Relaxed surfaces of Hf9TaTlO21 (P-1)

Miller indices refer to the conventional cell with roughly a = 5.1 Å, b = 5.2 Å, c = 30.1 Å, alpha = 84.3°, beta = 87.2°, gamma = 89.7°. A slab's termination, or an adsorbate's site, needn't be the most stable one. Unless it was free, the lattice is the bulk crystal's, which may come from another functional.

A (001) slab (18 Hf, 42 O, 2 Ta and 2 Tl atoms), relaxed in r2SCAN:
64
Lattice="5.0914 0 0 0.0471 5.1723 0 0 0 44.6662" pbc="T T F"
Tl 4.795 2.88 7.834
O 3.372 4.111 9.299
O 3.463 1.573 9.476
O 0.777 3.877 9.945
Ta 2.376 2.907 10.414
Hf 4.449 0.158 10.605
O 1.045 1.391 10.925
O 2.893 4.323 11.76
O 3.318 1.871 12.006
O 0.111 4.791 12.564
Hf 1.732 0.754 12.887
Hf 4.002 3.343 13.396
O 0.603 2.229 13.665
O 2.434 4.485 14.341
O 2.921 1.819 14.599
O 4.766 4.036 15.25
Hf 1.371 2.921 15.563
Hf 3.54 0.347 15.992
O 0.165 1.444 16.289
O 2.018 4.397 16.965
O 2.479 1.889 17.212
O 4.329 4.854 17.889
Hf 0.904 0.776 18.181
Hf 3.136 3.365 18.616
O 4.839 2.272 18.912
O 1.577 4.48 19.594
O 2.059 1.816 19.828
O 3.888 4.024 20.512
Hf 0.501 2.932 20.807
Hf 2.683 0.35 21.241
O 4.402 1.438 21.527
O 1.156 4.406 22.213
O 1.621 1.898 22.453
O 3.466 4.866 23.139
Hf 0.046 0.783 23.425
Hf 2.275 3.372 23.859
O 3.981 2.28 24.154
O 0.718 4.488 24.839
O 1.2 1.824 25.072
O 3.03 4.033 25.754
Hf 4.732 2.939 26.051
Hf 1.826 0.356 26.486
O 3.54 1.45 26.777
O 0.298 4.416 27.454
O 0.759 1.907 27.701
O 2.612 4.861 28.378
Hf 4.281 0.785 28.674
Hf 1.406 3.384 29.103
O 3.102 2.268 29.416
O 4.948 4.486 30.067
O 0.343 1.819 30.325
O 2.174 4.075 31.001
Hf 3.866 2.962 31.27
Hf 0.998 0.379 31.779
O 2.666 1.514 32.102
O 4.55 4.433 32.661
O 4.975 1.981 32.906
O 1.732 4.914 33.741
Hf 3.372 0.975 34.062
Ta 0.401 3.398 34.253
O 2 2.427 34.722
O 4.406 4.732 35.19
O 4.496 2.193 35.367
Tl 3.073 3.425 36.832

A (-114) slab (72 Hf, 168 O, 8 Ta and 8 Tl atoms), relaxed in r2SCAN with the first 126 atoms held:
256
Lattice="7.2908 0 0 2.9864 32.3297 0 0 0 29.7667" pbc="T T F"
Tl 1.644 15.401 11.723
O 8.016 25.781 11.736
O 9.065 29.669 11.739
Hf 5.08 21.924 11.859
O 7.881 7.206 12.024
O 1.688 11.032 11.988
Hf 6.832 18.949 12.04
O 6.956 21.107 12.015
O 6.907 13.646 12.23
O 8.89 19.384 12.192
O 1.777 3.346 12.335
Ta 3.601 18.862 12.292
Hf 8.93 21.555 12.259
O 6.214 29.147 12.256
O 3.712 31.793 12.326
O 3.501 13.104 12.377
Hf 2.627 25.025 12.429
Hf 8.072 27.907 12.45
O 2.679 27.163 12.555
O 5.145 17.749 12.651
O 4.613 25.475 12.719
Hf 6.512 24.739 12.839
Hf 4.662 27.609 12.848
O 6.216 2.826 12.85
O 3.714 5.469 12.922
O 4.787 9.35 12.911
O 3.551 20.876 12.925
Hf 0.781 1.586 13.045
O 8.368 23.48 13.022
Hf 5.613 31.04 13.025
O 2.681 0.845 13.144
O 7.596 31.485 13.326
Hf 4.664 1.29 13.445
O 1.909 8.849 13.448
Hf 9.496 30.744 13.425
O 6.727 11.454 13.545
O 6.563 26.861 13.548
Hf 5.615 4.721 13.622
Hf 3.765 7.591 13.631
O 5.491 22.98 13.559
O 4.061 29.503 13.62
O 5.664 6.854 13.751
O 5.133 14.581 13.819
O 7.598 5.167 13.915
Hf 2.205 4.422 14.02
Hf 7.65 7.305 14.042
O 6.566 0.537 14.144
O 6.776 19.226 14.093
O 8.5 28.983 14.136
O 4.063 3.183 14.214
Hf 1.347 10.775 14.211
Ta 6.676 13.468 14.178
O 3.371 18.683 14.24
O 1.388 12.945 14.278
Hf 3.445 13.38 14.431
O 2.396 25.124 14.446
O 3.321 11.223 14.455
O 8.589 21.298 14.482
Hf 5.197 10.405 14.611
O 1.212 2.661 14.731
O 2.261 6.549 14.734
Tl 8.634 16.929 14.747
O 7.045 9.181 14.819
O 6.82 24.625 14.948
Tl 5.232 16.877 15.019
O 4.314 27.257 15.033
O 5.362 31.145 15.036
Hf 8.668 23.4 15.156
O 4.178 8.682 15.321
O 5.277 12.508 15.285
Hf 3.13 20.425 15.336
O 3.253 22.583 15.312
O 3.204 15.122 15.526
O 5.187 20.86 15.489
O 4.314 0.939 15.623
O 5.365 4.822 15.631
Ta 7.189 20.338 15.589
Hf 5.228 23.031 15.556
O 9.803 30.623 15.552
O 7.09 14.58 15.674
Hf 6.216 26.501 15.725
Hf 4.369 29.383 15.747
O 8.733 19.225 15.947
O 6.268 28.639 15.852
O 8.201 26.951 16.016
O 2.513 4.302 16.147
Hf 2.81 26.215 16.136
Hf 8.25 29.085 16.145
O 7.303 6.944 16.219
O 1.084 10.826 16.208
O 7.139 22.352 16.222
Hf 6.215 0.186 16.322
Hf 4.369 3.062 16.341
O 4.666 24.956 16.318
O 6.27 2.321 16.441
O 0.907 0.631 16.622
Hf 0.961 2.766 16.741
O 5.497 10.325 16.745
Hf 5.794 32.22 16.722
O 3.024 12.93 16.842
O 2.86 28.337 16.845
Hf 1.913 6.197 16.918
Hf 7.353 9.067 16.928
O 9.079 24.456 16.856
O 7.65 30.979 16.916
O 1.962 8.33 17.047
O 8.721 16.057 17.116
O 3.895 6.642 17.212
Hf 5.794 5.898 17.316
Hf 3.947 8.781 17.338
O 2.863 2.013 17.44
O 3.073 20.702 17.39
O 4.798 30.459 17.432
O 7.651 4.659 17.511
Hf 4.935 12.251 17.507
Ta 2.974 14.944 17.475
O 6.959 20.159 17.537
O 4.976 14.421 17.575
Hf 7.033 14.856 17.727
O 5.985 26.6 17.743
O 6.91 12.699 17.752
O 4.886 22.774 17.779
Hf 1.495 11.881 17.907
O 4.801 4.137 18.028
O 5.849 8.025 18.031
Tl 4.931 18.405 18.044
O 2.41 22.148 7.834
Tl 1.546 13.905 8.035
O 8.682 18.59 7.953
O 6.774 21.579 8.266
O 5.367 28.123 8.419
O 6.563 15.836 8.536
O 5.3 18.2 8.485
O 4.459 24.375 8.491
Hf 8.687 20.639 8.572
Hf 3.245 17.871 8.812
O 3.378 19.855 8.866
O 9.772 27.553 8.906
O 5.366 1.784 9.018
O 1.85 16.379 9.009
Ta 7.394 17.31 9.07
Hf 5.431 20.195 9.095
Hf 6.266 23.601 9.131
O 8.307 24.138 9.071
Hf 4.476 26.533 9.144
O 7.443 30.339 9.088
O 6.426 25.723 9.192
Hf 2.902 23.275 9.393
O 2.483 1.214 9.504
O 1.069 7.788 9.604
O 3.558 13.306 9.576
Hf 4.485 0.186 9.744
O 7.447 4.005 9.685
Hf 8.379 26.166 9.668
Hf 9.242 29.557 9.74
O 9.423 31.698 9.75
O 7.179 19.449 9.828
O 4.758 22.077 9.772
O 3.989 30.084 9.758
O 1.185 12.41 10.033
Hf 5.882 29.241 9.976
O 5.475 7.21 10.091
O 3.192 9.976 10.241
Hf 1.952 3.222 10.335
Hf 7.486 6.2 10.343
O 9.056 21.613 10.272
O 2.915 25.371 10.292
Hf 4.072 32.156 10.264
O 3.992 3.752 10.356
O 2.134 5.368 10.355
O 7.718 28.034 10.366
Hf 5.886 2.907 10.567
Ta 3.187 12.051 10.804
O 3.2 17.776 10.77
O 4.873 27.492 10.842
Hf 4.077 5.822 10.859
Hf 4.977 9.191 10.922
O 5.126 11.38 10.862
O 5.906 31.366 10.88
O 0.431 1.7 10.959
O 6.973 9.698 11.025
Tl 5.069 15.191 11.043
O 7.253 17.182 10.981
O 6.191 23.646 11.118
Hf 1.592 8.919 11.163
O 4.98 19.842 11.175
Hf 7.132 11.806 11.322
O 4.893 1.147 11.439
O 5.912 5.045 11.478
O 3.423 7.697 11.553
O 3.228 23.142 11.652
O 3.347 10.663 18.114
O 3.151 26.109 18.214
O 5.986 0.329 18.328
O 7.954 28.761 18.289
Hf 6.734 21.999 18.445
O 7.675 10.16 18.648
O 1.595 13.964 18.592
Hf 4.983 24.887 18.604
Tl 8.797 18.614 18.723
O 6.893 24.107 18.742
O 6.613 16.623 18.786
Hf 8.889 24.615 18.845
O 6.144 32.105 18.808
O 0.669 2.44 18.886
O 1.702 6.313 18.925
O 8.739 22.426 18.905
Hf 9.788 27.984 18.908
O 3.375 16.03 18.996
Ta 3.388 21.755 18.963
Hf 7.98 30.898 19.199
O 6.148 5.771 19.401
Hf 6.379 27.606 19.423
O 4.441 28.438 19.412
O 9.874 30.054 19.41
Hf 4.623 30.583 19.432
Hf 2.502 1.65 19.502
O 3.66 8.435 19.474
O 4.81 12.192 19.495
O 3.383 23.83 19.526
O 5.39 21.396 19.734
O 8.391 26.596 19.676
Hf 0.692 4.565 19.791
O 6.686 14.357 19.939
Hf 6.394 1.29 20.023
O 4.443 2.108 20.017
O 2.586 3.721 20.009
Hf 4.623 4.248 20.027
O 1.817 11.729 19.995
Hf 5.487 7.64 20.099
O 6.418 29.8 20.082
O 3.016 20.5 20.191
O 5.506 26.017 20.163
O 1.105 0.262 20.263
Hf 3.673 10.53 20.374
Hf 2.099 7.272 20.623
O 7.44 8.083 20.575
Hf 7.599 10.204 20.636
O 6.422 3.467 20.679
O 5.559 9.668 20.695
Hf 8.435 13.611 20.672
Ta 6.471 16.496 20.697
O 8.5 32.022 20.749
O 4.725 17.426 20.758
O 4.093 6.253 20.86
O 3.197 13.95 20.901
Hf 3.33 15.934 20.955
Hf 5.179 13.167 21.195
O 7.303 17.969 21.231
O 1.207 5.683 21.348
O 2.116 9.43 21.276
O 8.566 15.605 21.282
O 7.091 12.227 21.5
Tl 5.029 19.901 21.732
O 5.184 15.216 21.814
O 4.165 11.658 21.933

A (110) slab (54 Hf, 126 O, 6 Ta and 6 Tl atoms), relaxed in r2SCAN:
192
Lattice="7.2248 0 0 1.2873 29.6797 0 0 0 26.9321" pbc="T T F"
O 2.418 17.562 7.226
O 5.784 18.027 7.297
O 7.157 20.479 7.476
Hf 7.885 18.723 7.672
O 5.791 27.707 7.693
O 2.701 19.885 7.942
Ta 4.024 18.314 8.003
O 1.903 27.236 7.994
O 5.393 25.188 8.126
Hf 3.979 26.779 8.18
O 1.126 24.607 8.452
Hf 7.21 26.231 8.469
O 3.556 1.433 8.77
O 5.101 22.279 8.796
O 2.186 8.713 8.981
O 3.834 28.612 8.959
Hf 5.797 29.44 9.018
O 6.437 0.72 9.053
Hf 3.292 21.363 9.246
O 5.529 8.218 9.289
O 4.789 19.72 9.313
Hf 6.629 21.018 9.327
O 1.789 6.182 9.401
Hf 0.393 7.775 9.45
Tl 2.453 14.892 9.448
Hf 1.859 28.861 9.406
O 4.042 17.282 9.531
O 1.289 21.82 9.478
Tl 6.247 15.717 9.554
O 7.612 18.919 9.563
O 4.743 5.61 9.721
Hf 3.599 7.233 9.752
O 7.29 27.886 9.792
O 4.581 13.993 9.925
Hf 5.081 24.132 9.946
O 3.214 23.378 9.972
O 3.941 26.07 9.978
O 1.501 3.264 10.055
O 1.31 12.229 10.141
O 7.45 9.647 10.195
Hf 2.143 10.469 10.344
O 4.133 11.331 10.349
Hf 1.246 23.792 10.252
O 6.869 25.439 10.35
Hf 6.948 2.342 10.49
O 1.235 0.727 10.631
Hf 3.075 2.011 10.609
O 4.959 2.835 10.671
Hf 5.491 9.811 10.709
O 6.604 22.868 10.757
O 4.135 0.111 10.946
O 3.657 8.879 11.078
O 3.382 20.709 11.114
O 6.852 4.362 11.226
Hf 1.491 5.117 11.227
Hf 4.263 18.772 11.216
O 2.217 27.884 11.232
O 0.359 7.094 11.254
O 2.276 18.143 11.264
O 5.999 17.689 11.439
O 6.414 20.274 11.366
Hf 4.882 4.786 11.512
Ta 4.694 12.969 11.463
O 3.271 6.426 11.632
O 6.433 13.925 11.703
Ta 7.713 18.665 11.655
O 1.815 25.302 11.736
Hf 7.532 26.916 11.764
O 6.131 11.424 11.887
O 2.916 13.437 11.946
O 3.027 3.832 12.01
O 4.671 24.654 11.963
Hf 3.702 26.523 11.985
Hf 0.887 12.795 12.079
O 5.568 27.268 12.099
O 1.783 10.793 12.261
O 7.033 1.81 12.394
O 1.63 22.69 12.354
O 5.824 8.883 12.506
O 7.53 28.877 12.558
Hf 2.202 29.656 12.603
O 2.741 1.23 12.719
Hf 6.944 21.82 12.682
O 1.153 20.139 12.873
Hf 5.532 29.254 12.932
O 5.444 6.305 13.005
Hf 3.93 7.918 13.036
Hf 3.103 21.26 13.049
O 4.935 22.128 13.098
O 1.065 5.653 13.231
O 4.042 19.357 13.211
Hf 7.313 7.538 13.265
Tl 2.741 16.168 13.324
O 7.799 17.715 13.318
O 3.641 28.323 13.326
O 1.967 8.254 13.392
O 6.891 23.78 13.54
O 5.217 3.711 13.606
O 1.059 14.319 13.614
Tl 6.117 15.866 13.608
O 4.816 12.677 13.721
Hf 1.545 24.496 13.667
O 7.792 26.381 13.701
O 3.923 9.906 13.834
Hf 5.755 10.774 13.883
Hf 4.927 24.116 13.896
O 3.414 25.729 13.927
Hf 3.326 2.779 14
O 7.705 11.895 14.059
O 4.83 1.124 14.213
Hf 6.656 2.378 14.329
Hf 1.913 10.214 14.25
O 1.328 3.156 14.375
O 3.034 23.151 14.427
O 0.537 0.544 14.538
O 7.228 9.344 14.578
O 7.075 21.241 14.671
O 3.29 4.766 14.833
Hf 5.156 5.511 14.947
Hf 7.971 19.239 14.853
O 5.831 28.202 14.922
O 4.187 7.38 14.969
O 5.942 18.597 14.986
O 2.726 20.61 15.045
Hf 1.326 5.117 15.168
O 7.043 6.732 15.196
O 2.425 18.108 15.229
Ta 1.144 13.369 15.277
O 5.586 25.608 15.3
Hf 3.976 27.248 15.421
O 2.859 14.345 15.494
Ta 4.164 19.065 15.469
O 2.444 11.76 15.566
O 6.641 4.149 15.7
Hf 4.595 13.262 15.716
O 6.582 13.891 15.668
O 1.274 24.94 15.678
Hf 7.367 26.917 15.705
O 2.006 27.671 15.706
O 5.476 11.325 15.819
O 5.201 23.154 15.854
O 3.435 2.243 15.986
O 2.254 9.166 16.175
Hf 3.366 22.223 16.223
Hf 4.496 0.343 16.323
O 6.335 1.627 16.301
O 3.899 29.199 16.261
Hf 0.622 0.012 16.442
O 1.989 6.595 16.582
O 4.725 20.703 16.583
Hf 6.715 21.565 16.588
Hf 0.387 8.242 16.681
O 1.408 22.387 16.737
O 7.547 19.805 16.791
O 7.357 28.77 16.877
O 4.916 5.964 16.954
Hf 3.777 7.902 16.986
O 5.644 8.656 16.961
O 4.276 18.041 17.007
O 1.568 4.148 17.14
Hf 5.259 24.801 17.18
O 4.115 26.424 17.211
O 1.246 13.115 17.369
O 4.816 14.752 17.401
Tl 2.611 16.317 17.378
Hf 6.999 3.172 17.526
O 7.569 10.213 17.454
Tl 6.405 17.142 17.484
Hf 1.24 24.259 17.482
O 7.069 25.852 17.531
Hf 2.229 11.016 17.605
O 4.069 12.314 17.619
O 3.329 23.816 17.643
Hf 5.566 10.67 17.686
O 1.134 1.634 17.879
Hf 3.061 2.594 17.914
O 5.024 3.422 17.973
O 6.672 23.321 17.951
O 3.756 9.754 18.137
O 4.015 0.921 18.162
Hf 1.648 5.803 18.463
O 0.507 7.426 18.48
Hf 4.878 5.254 18.752
O 3.465 6.845 18.806
O 6.955 4.798 18.938
Ta 4.833 13.72 18.929
O 6.157 12.148 18.99
O 3.067 4.327 19.239
Hf 0.973 13.311 19.26
O 1.701 11.554 19.456
O 3.074 14.006 19.635
O 6.439 14.472 19.707

A (001) slab (18 Hf, 42 O, 2 Ta and 2 Tl atoms), relaxed in r2SCAN:
64
Lattice="5.0914 0 0 0.0471 5.1723 0 0 0 44.3482" pbc="T T F"
Tl 2.058 0.057 7.689
O 3.545 3.929 9.139
O 3.293 1.389 9.327
O 0.947 4.016 9.697
Ta 2.392 2.882 10.246
Hf 4.485 0.112 10.422
O 0.978 1.471 10.789
O 2.922 4.338 11.582
O 3.309 1.881 11.85
O 0.158 4.738 12.358
Hf 1.737 0.757 12.719
Hf 4.007 3.346 13.227
O 0.585 2.196 13.528
O 2.441 4.486 14.169
O 2.92 1.824 14.44
O 4.783 4.061 15.067
Hf 1.37 2.92 15.4
Hf 3.543 0.349 15.828
O 0.155 1.463 16.144
O 2.022 4.401 16.799
O 2.478 1.889 17.053
O 4.337 4.844 17.717
Hf 0.904 0.778 18.021
Hf 3.138 3.366 18.453
O 4.832 2.262 18.762
O 1.579 4.479 19.431
O 2.058 1.817 19.669
O 3.893 4.032 20.345
Hf 0.501 2.932 20.649
Hf 2.684 0.349 21.081
O 4.397 1.445 21.375
O 1.157 4.407 22.053
O 1.62 1.897 22.296
O 3.471 4.859 22.973
Hf 0.046 0.783 23.267
Hf 2.276 3.373 23.7
O 3.975 2.273 24.003
O 0.719 4.487 24.679
O 1.198 1.825 24.917
O 3.036 4.042 25.586
Hf 4.731 2.938 25.895
Hf 1.826 0.354 26.327
O 3.531 1.461 26.631
O 0.299 4.415 27.295
O 0.755 1.904 27.549
O 2.622 4.841 28.205
Hf 4.278 0.783 28.52
Hf 1.407 3.385 28.948
O 3.085 2.244 29.281
O 4.948 4.48 29.909
O 0.336 1.818 30.179
O 2.192 4.108 30.82
Hf 3.862 2.958 31.121
Hf 0.993 0.375 31.629
O 2.619 1.566 31.99
O 4.559 4.424 32.498
O 4.946 1.966 32.766
O 1.799 4.833 33.559
Hf 3.336 1.02 33.926
Ta 0.385 3.423 34.102
O 1.83 2.289 34.652
O 4.576 4.916 35.022
O 4.324 2.376 35.209
Tl 0.672 1.075 36.659

A (-111) slab (54 Hf, 126 O, 6 Ta and 6 Tl atoms), relaxed in r2SCAN:
192
Lattice="7.2908 0 0 -0.4877 29.6026 0 0 0 25.8016" pbc="T T F"
Tl 2.395 14.13 7.227
O 6.513 0.699 7.451
O 4.511 24.159 7.56
O 5.276 3.129 7.774
Hf 4.624 1.329 7.947
O 1.146 23.655 7.862
O 2.441 2.473 7.999
O 4.888 21.654 7.968
Hf 6.33 23.232 8.022
O 6.853 10.303 8.102
Hf 1.026 0.963 8.269
O 2.899 16.127 8.343
O 1.91 21.048 8.276
Hf 3.064 22.675 8.304
O -0.07 7.775 8.434
O 3.427 9.665 8.354
O 2.383 29.54 8.405
O 0.285 13.497 8.531
Hf 1.374 9.359 8.562
O 5.081 18.822 8.692
O 6.529 25.11 8.701
O 4.338 7.055 8.751
Hf 5.381 8.732 8.807
O 4.973 12.486 8.795
O 5.381 27.598 8.767
Hf 4.529 25.838 8.923
O 0.164 4.855 9.045
O 2.618 26.745 8.958
O 5.478 16.458 9.094
Ta 6.828 12.021 9.235
O 1.667 18.244 9.232
O 1.563 11.228 9.309
Ta 3.733 17.4 9.343
Hf 1.195 25.278 9.278
Hf 6.91 17.888 9.355
Hf 1.98 3.923 9.457
O 0.424 2.345 9.581
Hf 5.892 3.612 9.607
O 3.009 24.29 9.649
Hf 3.593 11.394 9.724
O 5.011 1.582 9.806
O 3.971 4.298 9.846
Hf 5.122 20.61 9.817
O 6.322 22.564 9.825
O -0.261 19.837 9.895
O 0.197 29.399 9.964
O 2.108 5.952 10.121
Hf 1.773 20.214 10.058
Hf 0.207 6.646 10.216
O 5.257 10.298 10.166
O 3.385 21.862 10.185
Hf 2.147 28.457 10.229
O 1.362 8.586 10.32
O 0.563 26.877 10.473
Hf 4.074 6.292 10.554
O 3.584 19.304 10.611
Hf 5.955 28.02 10.617
O 5.726 7.903 10.689
O 5.033 26.082 10.837
Tl 1.539 14.773 10.898
O 4.054 28.728 10.915
O 5.95 5.341 11.031
Tl 5.425 14.794 10.982
O 6.947 12.292 11.097
O 3.63 16.764 11.123
O 0.823 24.33 11.081
O 2.669 0.836 11.192
O 3.442 12.844 11.162
O 6.9 17.242 11.191
O 1.77 3.406 11.384
O 1.207 21.761 11.547
Hf 0.768 1.52 11.551
O 3.108 10.327 11.609
Hf 2.749 23.351 11.612
O 6.183 2.747 11.67
Hf 4.622 1.116 11.773
O 5.596 21.093 11.798
Hf 6.61 22.946 11.842
O 3.513 7.783 12.034
O 4.711 23.632 12.007
O 6.542 0.17 12.117
Hf 5.068 9.401 12.088
O 1.379 19.209 12.169
O 0.661 7.072 12.254
Hf 1.623 8.94 12.313
O 2.794 25.326 12.341
O 1.838 27.967 12.336
O 7.046 9.755 12.406
Hf 0.875 26.08 12.478
O 3.691 5.212 12.625
Hf 3.279 18.145 12.661
O 6.315 27.236 12.682
Hf 4.792 25.608 12.843
O 5.052 11.387 12.911
Ta 3.054 11.982 12.87
O 1.472 13.061 12.86
O 1.629 16.832 12.941
Ta 0.047 17.911 12.931
O 5.34 18.505 12.89
Hf 5.599 4.284 12.958
O 4.077 2.656 13.12
Hf -0.179 11.748 13.14
O 6.7 24.68 13.177
Hf 2.225 3.813 13.324
O 3.345 20.138 13.395
O 1.262 1.925 13.465
O 0.307 4.566 13.461
Hf 1.477 20.952 13.488
O 2.44 22.821 13.547
O 1.722 10.684 13.633
O 4.337 0.12 13.684
Hf 5.323 20.492 13.714
O 5.681 6.261 13.794
O 6.878 22.11 13.767
Hf 3.782 6.946 13.96
O 4.795 8.8 14.004
Hf 5.77 28.776 14.028
O 4.209 27.146 14.131
Hf 0.352 6.541 14.189
O -0.007 19.566 14.193
O 1.893 8.131 14.254
Hf 2.332 28.372 14.251
O 1.331 26.487 14.417
O 3.491 12.65 14.61
O 6.949 17.048 14.64
O 0.432 29.057 14.61
O 2.278 5.562 14.721
O 6.762 13.128 14.678
O 3.444 17.6 14.704
Tl 4.967 15.098 14.819
O 4.441 24.552 14.771
O 6.338 1.164 14.887
Tl 1.562 15.119 14.904
O 5.358 3.81 14.965
O 4.665 21.989 15.112
Hf 4.437 1.873 15.184
O 6.807 10.589 15.191
Hf 6.317 23.6 15.248
O 2.538 3.015 15.329
O 1.739 21.307 15.482
Hf 0.953 1.436 15.572
O 7.007 8.03 15.617
O 5.135 19.595 15.636
Hf 2.893 23.246 15.586
Hf 1.327 9.679 15.744
O 0.992 23.941 15.68
O 2.904 0.493 15.838
O 3.362 10.056 15.906
O 4.069 7.328 15.977
Hf 5.27 9.282 15.985
O 6.42 25.594 15.956
O 5.38 28.311 15.996
Hf 6.798 18.498 16.078
O 0.091 5.602 16.153
Hf 4.499 26.28 16.195
O 2.677 27.547 16.221
Hf 1.121 25.969 16.345
Hf 3.481 12.005 16.446
Hf 1.905 4.614 16.523
Ta 6.658 12.493 16.459
O 1.538 18.664 16.493
O 1.434 11.648 16.57
Ta 3.564 17.872 16.567
O 4.913 13.434 16.708
O 0.483 3.148 16.844
O 2.936 25.038 16.757
Hf 5.862 4.055 16.878
O 5.01 2.295 17.034
O 5.418 17.406 17.007
Hf 5.01 21.16 16.995
O 3.863 4.782 17.101
O 5.31 11.07 17.11
O 6.053 22.837 17.05
Hf 1.727 20.534 17.24
O 2.815 16.395 17.27
O 0.717 0.352 17.397
O -0.327 20.228 17.448
O 3.17 22.117 17.368
Hf 0.036 7.217 17.497
O 1.191 8.845 17.526
O 0.202 13.766 17.459
Hf 2.074 28.929 17.533
O 3.539 19.589 17.699
Hf 4.062 6.661 17.78
O 5.503 8.238 17.834
O 0.66 27.42 17.803
O 1.955 6.237 17.94
Hf 5.767 28.564 17.854
O 5.115 26.763 18.027
O 5.88 5.733 18.241
O 3.879 29.193 18.351
Tl 0.706 15.763 18.574

A (-113) slab (54 Hf, 126 O, 6 Ta and 6 Tl atoms), relaxed in r2SCAN with the first 88 atoms held:
192
Lattice="7.2908 0 0 -0.6019 31.0293 0 0 0 27.8383" pbc="T T F"
O 1.909 8.777 11.637
Hf 2.205 4.314 11.735
O 0.307 5.065 11.71
O 5.664 6.761 11.725
Hf 3.765 7.506 11.685
O 0.725 25.794 11.733
O 4.063 3.061 11.796
O 5.145 17.71 11.789
Hf 1.639 21.536 11.804
O 6.727 11.356 12.01
Hf 0.359 7.178 12.062
O 1.774 29.66 12.149
O 1.212 2.487 12.255
Hf 2.627 24.969 12.341
O 3.551 20.791 12.394
Hf 1.347 10.61 12.599
O 5.133 14.436 12.615
O 6.214 29.086 12.607
O 2.261 6.352 12.671
Hf 6.512 24.641 12.719
O 4.613 25.386 12.678
O 2.679 27.082 12.694
Hf 0.781 27.833 12.669
O 1.077 23.37 12.767
O 3.321 11.03 12.89
O 1.388 12.761 12.897
Ta 6.676 13.291 12.853
O 4.314 0.68 12.959
O 7.045 8.96 13.035
Hf 5.197 10.2 12.958
Hf 4.662 27.494 13.033
Hf 3.445 13.177 13.095
O 5.491 22.815 13.248
O 5.365 4.54 13.379
O 6.776 19.026 13.38
O 4.178 8.411 13.48
O 3.371 18.471 13.469
O 6.563 26.676 13.649
Hf 5.613 30.887 13.574
O 2.513 3.969 13.837
Tl 1.343 16.673 13.787
O 0.907 0.268 13.92
O 6.27 1.967 13.919
Hf 4.369 2.714 13.898
O 5.277 12.22 13.851
Hf 2.205 30.55 13.94
O 1.298 21.045 13.987
O 4.061 29.295 14.002
Tl 5.232 16.592 14.052
O 0.012 6.588 14.189
Hf 0.961 2.377 14.265
O 3.204 14.793 14.369
O 2.396 24.853 14.358
O -0.201 14.238 14.458
O 1.21 28.724 14.459
O 1.084 10.449 14.59
Hf 3.13 20.087 14.744
Hf 1.913 5.77 14.805
O -0.471 24.304 14.804
O 2.863 1.555 14.88
O 5.187 20.503 14.942
O 3.253 22.234 14.949
Hf 1.378 23.064 14.881
Ta -0.102 19.973 14.985
O 3.895 6.182 15.144
Hf 0.062 8.623 15.119
O 5.497 9.894 15.072
O 0.361 4.178 15.231
Hf 5.794 5.431 15.169
O 1.962 7.878 15.16
O 1.442 18.828 15.224
Hf 5.228 22.654 15.239
O 4.314 26.912 15.168
O 3.024 12.474 15.444
Hf 3.947 8.295 15.497
O 5.362 30.777 15.584
O 4.801 3.604 15.689
O -0.152 21.908 15.829
Hf 6.216 26.086 15.776
Hf 4.935 11.728 16.034
O 1.43 15.554 16.049
O 2.512 30.203 16.042
O 5.849 7.47 16.105
O 0.91 26.503 16.113
O 6.268 28.199 16.129
Hf 4.369 28.95 16.104
O 4.666 24.487 16.202
Hf 2.81 25.758 16.154
O 3.616 13.791 8.317
O 4.396 24.93 8.323
O 3.105 10.499 8.558
O 1.189 12.809 8.749
O 0.976 24.491 8.709
O 5.408 28.5 8.658
Tl 1.704 15.479 8.781
O 6.921 9.951 8.999
Hf 6.17 24.114 9.004
O 2.465 27.845 9.088
Hf 4.407 26.938 9.206
Hf 4.868 9.689 9.263
Ta 3.055 12.422 9.329
O 4.724 22.544 9.293
Hf 2.908 23.57 9.394
O 6.365 26.063 9.404
O 3.454 8.129 9.579
Hf 1.585 9.075 9.636
O 5.056 11.7 9.59
O 0.161 30.623 9.58
Hf 1.071 26.405 9.716
Hf -0.182 11.967 9.893
O 1.749 22.028 9.856
O 1.696 3.397 9.972
O 0.512 7.495 10.06
Tl 4.954 15.456 10.232
Hf 1.949 29.811 10.161
O 3.998 30.312 10.16
O 6.106 2.712 10.313
O 2.851 25.494 10.274
O 2.744 0.872 10.401
Hf 5.892 29.463 10.37
Hf 0.811 1.76 10.455
O 1.538 11.006 10.531
O 2.833 17.332 10.568
O 4.938 19.875 10.585
O 0.433 28.189 10.604
Hf 4.699 1.275 10.93
O 3.768 5.449 10.891
O 6.213 23.746 10.909
O 3.254 13.263 11.03
O 6.999 13.685 10.984
O 4.781 27.677 11.017
O 4.889 9.362 11.178
Hf 5.572 4.632 11.399
O 1.477 19.456 11.363
Hf 5.007 21.915 11.356
O 3.301 23.237 11.413
O 6.503 0.399 11.483
Ta 3.515 18.707 11.544
Hf 6.705 19.138 11.479
O 6.88 21.14 11.617
O 6.986 12.124 16.221
Ta 3.06 14.557 16.294
O 0.673 1.836 16.356
O 3.274 10.027 16.425
Hf -0.13 14.126 16.359
Hf 1.002 28.633 16.439
Hf 1.568 11.349 16.482
O 5.098 13.808 16.475
O 1.686 23.902 16.661
O 1.793 5.587 16.822
O 3.321 20.001 16.809
Hf 2.477 0.959 16.908
O 0.362 9.518 16.929
O 6.867 19.579 16.855
O 2.807 27.815 16.948
O 6.142 5.075 17.235
O 1.636 13.389 17.253
O 3.742 15.932 17.271
O 5.036 22.258 17.307
Hf 6.366 0.474 17.383
O 4.433 1.363 17.437
Hf 0.682 3.802 17.468
O 0.469 30.552 17.525
O 3.724 7.77 17.564
Tl 1.62 17.808 17.607
O 2.577 2.952 17.679
Hf 4.626 3.454 17.678
O 6.062 25.769 17.778
Hf 6.757 21.297 17.945
O 4.879 29.867 17.866
O 4.826 11.236 17.982
Hf 5.504 6.859 18.122
O 1.519 21.564 18.248
Hf 4.99 24.189 18.203
O 6.414 2.641 18.258
O 3.121 25.135 18.259
O 0.209 7.201 18.434
Hf 3.667 9.694 18.444
O 1.851 10.72 18.545
Ta 3.52 20.843 18.51
Hf 2.167 6.326 18.632
Hf 1.707 23.575 18.575
O 4.11 5.419 18.751
Hf 0.405 9.15 18.834
O -0.346 23.313 18.84
O 5.599 8.773 19.129
Tl 4.871 17.785 19.058
O 5.386 20.456 19.089
O 1.167 4.764 19.18
O 3.47 22.765 19.281
O 2.179 8.334 19.516
O 2.959 19.473 19.521
